Relaxed structures from a DFT study of the reaction B2H6(g) → BH3* + BH3(g) (dissociative adsorption) at the two atoms of one dimer (bare Si and bare Si) on otherwise Br-covered Si(001)-2×1

They can include metastable forms and reference structures, such as a clean host or a free molecule. Learned potentials proposed many of the starting structures, and made any amorphous part.

A slab (BBr14H35Si112), relaxed in r2SCAN+rVV10 with the first 64 atoms held:
162
Lattice="15.3748 0 0 0 15.3748 0 0 0 27.5" pbc="T T F"
H 1.922 0.789 6
H 5.766 0.789 6
H 9.609 0.789 6
H 13.453 0.789 6
H 1.922 3.055 6
H 5.766 3.055 6
H 9.609 3.055 6
H 13.453 3.055 6
H 1.922 4.633 6
H 5.766 4.633 6
H 9.609 4.633 6
H 13.453 4.633 6
H 1.922 6.899 6
H 5.766 6.899 6
H 9.609 6.899 6
H 13.453 6.899 6
H 1.922 8.476 6
H 5.766 8.476 6
H 9.609 8.476 6
H 13.453 8.476 6
H 1.922 10.742 6
H 5.766 10.742 6
H 9.609 10.742 6
H 13.453 10.742 6
H 1.922 12.32 6
H 5.766 12.32 6
H 9.609 12.32 6
H 13.453 12.32 6
H 1.922 14.586 6
H 5.766 14.586 6
H 9.609 14.586 6
H 13.453 14.586 6
Si 1.922 1.922 6.968
Si 5.766 1.922 6.968
Si 9.609 1.922 6.968
Si 13.453 1.922 6.968
Si 1.922 5.766 6.968
Si 5.766 5.766 6.968
Si 9.609 5.766 6.968
Si 13.453 5.766 6.968
Si 1.922 9.609 6.968
Si 5.766 9.609 6.968
Si 9.609 9.609 6.968
Si 13.453 9.609 6.968
Si 1.922 13.453 6.968
Si 5.766 13.453 6.968
Si 9.609 13.453 6.968
Si 13.453 13.453 6.968
Si 0 1.922 8.327
Si 3.844 1.922 8.327
Si 7.687 1.922 8.327
Si 11.531 1.922 8.327
Si 0 5.766 8.327
Si 3.844 5.766 8.327
Si 7.687 5.766 8.327
Si 11.531 5.766 8.327
Si 0 9.609 8.327
Si 3.844 9.609 8.327
Si 7.687 9.609 8.327
Si 11.531 9.609 8.327
Si 0 13.453 8.327
Si 3.844 13.453 8.327
Si 7.687 13.453 8.327
Si 11.531 13.453 8.327
Si 3.877 0 9.686
Si 7.661 0 9.688
Si 11.558 0 9.689
Si 15.343 0 9.685
Si 3.874 3.843 9.684
Si 7.652 3.84 9.677
Si 11.566 3.84 9.678
Si 15.341 3.844 9.686
Si 3.877 7.687 9.685
Si 7.664 7.687 9.686
Si 11.56 7.687 9.687
Si 15.341 7.687 9.686
Si 3.874 11.531 9.684
Si 7.652 11.535 9.677
Si 11.566 11.534 9.678
Si 15.341 11.531 9.686
Si 9.609 3.83 10.941
Si 9.609 11.545 10.941
Si 1.922 0 10.963
Si 9.609 0 10.98
Si 1.921 3.843 10.962
Si 1.921 7.687 10.961
Si 9.612 7.688 10.976
Si 1.921 11.532 10.962
Si 5.77 0 11.124
Si 13.451 0 11.122
Si 5.766 3.842 11.119
Si 13.45 3.847 11.125
Si 5.772 7.687 11.12
Si 13.45 7.687 11.125
Si 5.766 11.532 11.119
Si 13.45 11.528 11.124
Si 1.922 1.921 12.285
Si 9.61 1.93 12.294
Si 9.622 5.738 12.265
Si 1.92 5.765 12.282
Si 1.92 9.609 12.282
Si 9.622 9.637 12.265
Si 9.61 13.445 12.294
Si 1.922 13.453 12.285
Si 5.769 1.924 12.522
Si 13.452 1.923 12.52
Si 5.768 5.765 12.518
Si 13.441 5.767 12.528
Si 5.768 9.61 12.518
Si 13.441 9.607 12.528
Si 5.769 13.451 12.522
Si 13.452 13.452 12.52
Si 7.797 5.725 13.749
Si 7.796 9.65 13.75
Si 0.093 1.922 13.767
Si 3.751 1.921 13.766
Si 7.781 1.926 13.782
Si 11.441 1.926 13.778
Si 0.093 5.767 13.765
Si 3.748 5.766 13.763
Si 11.417 5.768 13.775
Si 0.093 9.607 13.765
Si 3.748 9.609 13.764
Si 11.417 9.606 13.776
Si 7.781 13.448 13.782
Si 11.44 13.448 13.778
Si 0.093 13.453 13.767
Si 3.751 13.453 13.766
Si 8.536 7.687 14.773
Si 0.714 0 14.977
Si 3.13 0 14.977
Si 8.405 0 14.981
Si 10.82 0 14.979
Si 0.715 3.845 14.975
Si 3.13 3.843 14.973
Si 8.418 3.841 15.001
Si 10.832 3.849 14.994
Si 0.71 7.687 14.982
Si 3.137 7.687 14.979
Si 10.889 7.687 15.014
Si 0.715 11.529 14.975
Si 3.13 11.531 14.974
Si 8.418 11.534 15.001
Si 10.831 11.526 14.994
H 8.326 7.685 16.352
B 9.737 7.693 16.689
Br 3.994 7.688 17.036
Br 15.241 7.686 17.042
Br 3.863 0.001 17.074
Br 7.678 0 17.081
Br 11.546 0.002 17.079
Br 15.358 -0.001 17.075
Br 0.002 3.84 17.078
Br 3.855 3.841 17.073
Br 11.583 3.923 17.085
Br 7.66 3.957 17.088
Br 7.658 11.42 17.088
Br 0.002 11.532 17.078
Br 3.855 11.534 17.074
Br 11.583 11.457 17.085
H 9.719 6.654 17.279
H 9.717 8.743 17.261

A slab (BBr14H35Si112), relaxed in r2SCAN+rVV10 with the first 64 atoms held:
162
Lattice="15.3748 0 0 0 15.3748 0 0 0 27.5" pbc="T T F"
H 1.922 0.789 6
H 5.766 0.789 6
H 9.609 0.789 6
H 13.453 0.789 6
H 1.922 3.055 6
H 5.766 3.055 6
H 9.609 3.055 6
H 13.453 3.055 6
H 1.922 4.633 6
H 5.766 4.633 6
H 9.609 4.633 6
H 13.453 4.633 6
H 1.922 6.899 6
H 5.766 6.899 6
H 9.609 6.899 6
H 13.453 6.899 6
H 1.922 8.476 6
H 5.766 8.476 6
H 9.609 8.476 6
H 13.453 8.476 6
H 1.922 10.742 6
H 5.766 10.742 6
H 9.609 10.742 6
H 13.453 10.742 6
H 1.922 12.32 6
H 5.766 12.32 6
H 9.609 12.32 6
H 13.453 12.32 6
H 1.922 14.586 6
H 5.766 14.586 6
H 9.609 14.586 6
H 13.453 14.586 6
Si 1.922 1.922 6.968
Si 5.766 1.922 6.968
Si 9.609 1.922 6.968
Si 13.453 1.922 6.968
Si 1.922 5.766 6.968
Si 5.766 5.766 6.968
Si 9.609 5.766 6.968
Si 13.453 5.766 6.968
Si 1.922 9.609 6.968
Si 5.766 9.609 6.968
Si 9.609 9.609 6.968
Si 13.453 9.609 6.968
Si 1.922 13.453 6.968
Si 5.766 13.453 6.968
Si 9.609 13.453 6.968
Si 13.453 13.453 6.968
Si 0 1.922 8.327
Si 3.844 1.922 8.327
Si 7.687 1.922 8.327
Si 11.531 1.922 8.327
Si 0 5.766 8.327
Si 3.844 5.766 8.327
Si 7.687 5.766 8.327
Si 11.531 5.766 8.327
Si 0 9.609 8.327
Si 3.844 9.609 8.327
Si 7.687 9.609 8.327
Si 11.531 9.609 8.327
Si 0 13.453 8.327
Si 3.844 13.453 8.327
Si 7.687 13.453 8.327
Si 11.531 13.453 8.327
Si 3.876 0 9.685
Si 7.66 0 9.689
Si 11.557 0 9.688
Si 15.342 0 9.686
Si 3.877 3.844 9.686
Si 7.652 3.84 9.678
Si 11.566 3.84 9.677
Si 15.344 3.843 9.684
Si 3.878 7.687 9.686
Si 7.659 7.688 9.687
Si 11.554 7.687 9.687
Si 15.342 7.687 9.686
Si 3.878 11.531 9.686
Si 7.652 11.535 9.678
Si 11.566 11.534 9.678
Si 15.344 11.531 9.684
Si 9.609 3.83 10.941
Si 9.609 11.545 10.941
Si 1.922 0 10.963
Si 9.609 0 10.98
Si 1.923 3.843 10.962
Si 1.922 7.687 10.961
Si 9.606 7.688 10.976
Si 1.923 11.532 10.962
Si 5.767 0 11.122
Si 13.448 0 11.124
Si 5.769 3.847 11.124
Si 13.452 3.842 11.119
Si 5.769 7.687 11.125
Si 13.447 7.687 11.12
Si 5.769 11.528 11.125
Si 13.452 11.532 11.119
Si 1.922 1.921 12.285
Si 9.608 1.93 12.294
Si 9.596 5.738 12.265
Si 1.923 5.765 12.282
Si 1.923 9.609 12.282
Si 9.596 9.638 12.265
Si 9.608 13.445 12.294
Si 1.922 13.453 12.285
Si 5.767 1.923 12.52
Si 13.449 1.924 12.522
Si 5.778 5.767 12.529
Si 13.451 5.765 12.518
Si 5.778 9.607 12.528
Si 13.451 9.609 12.518
Si 5.767 13.452 12.52
Si 13.449 13.451 12.522
Si 11.421 5.725 13.75
Si 0.093 1.921 13.766
Si 3.751 1.922 13.768
Si 7.778 1.925 13.779
Si 11.437 1.926 13.782
Si 0.095 5.766 13.764
Si 3.751 5.767 13.765
Si 7.801 5.768 13.776
Si 0.095 9.609 13.764
Si 3.751 9.608 13.765
Si 7.801 9.606 13.776
Si 11.421 9.65 13.751
Si 7.778 13.448 13.778
Si 11.437 13.448 13.782
Si 0.092 13.453 13.766
Si 3.751 13.453 13.768
Si 10.679 7.688 14.772
Si 0.714 0 14.977
Si 3.13 0 14.977
Si 8.399 0 14.979
Si 10.814 0 14.981
Si 0.714 3.843 14.974
Si 3.128 3.845 14.975
Si 8.387 3.849 14.994
Si 10.8 3.841 15
Si 0.707 7.687 14.979
Si 3.134 7.687 14.982
Si 8.325 7.687 15.017
Si 0.714 11.531 14.973
Si 3.128 11.53 14.975
Si 8.387 11.525 14.994
Si 10.8 11.534 15.001
H 10.891 7.686 16.353
B 9.483 7.693 16.69
Br 3.978 7.688 17.043
Br 15.227 7.687 17.037
Br 3.862 0.001 17.074
Br 7.673 -0.001 17.08
Br 11.542 0.003 17.081
Br 15.356 -0.001 17.074
Br 3.842 3.843 17.078
Br 15.363 3.84 17.073
Br 7.636 3.921 17.085
Br 11.559 3.959 17.088
Br 11.56 11.422 17.089
Br 3.841 11.534 17.079
Br 7.634 11.454 17.085
Br 15.363 11.533 17.073
H 9.501 6.653 17.279
H 9.503 8.742 17.262
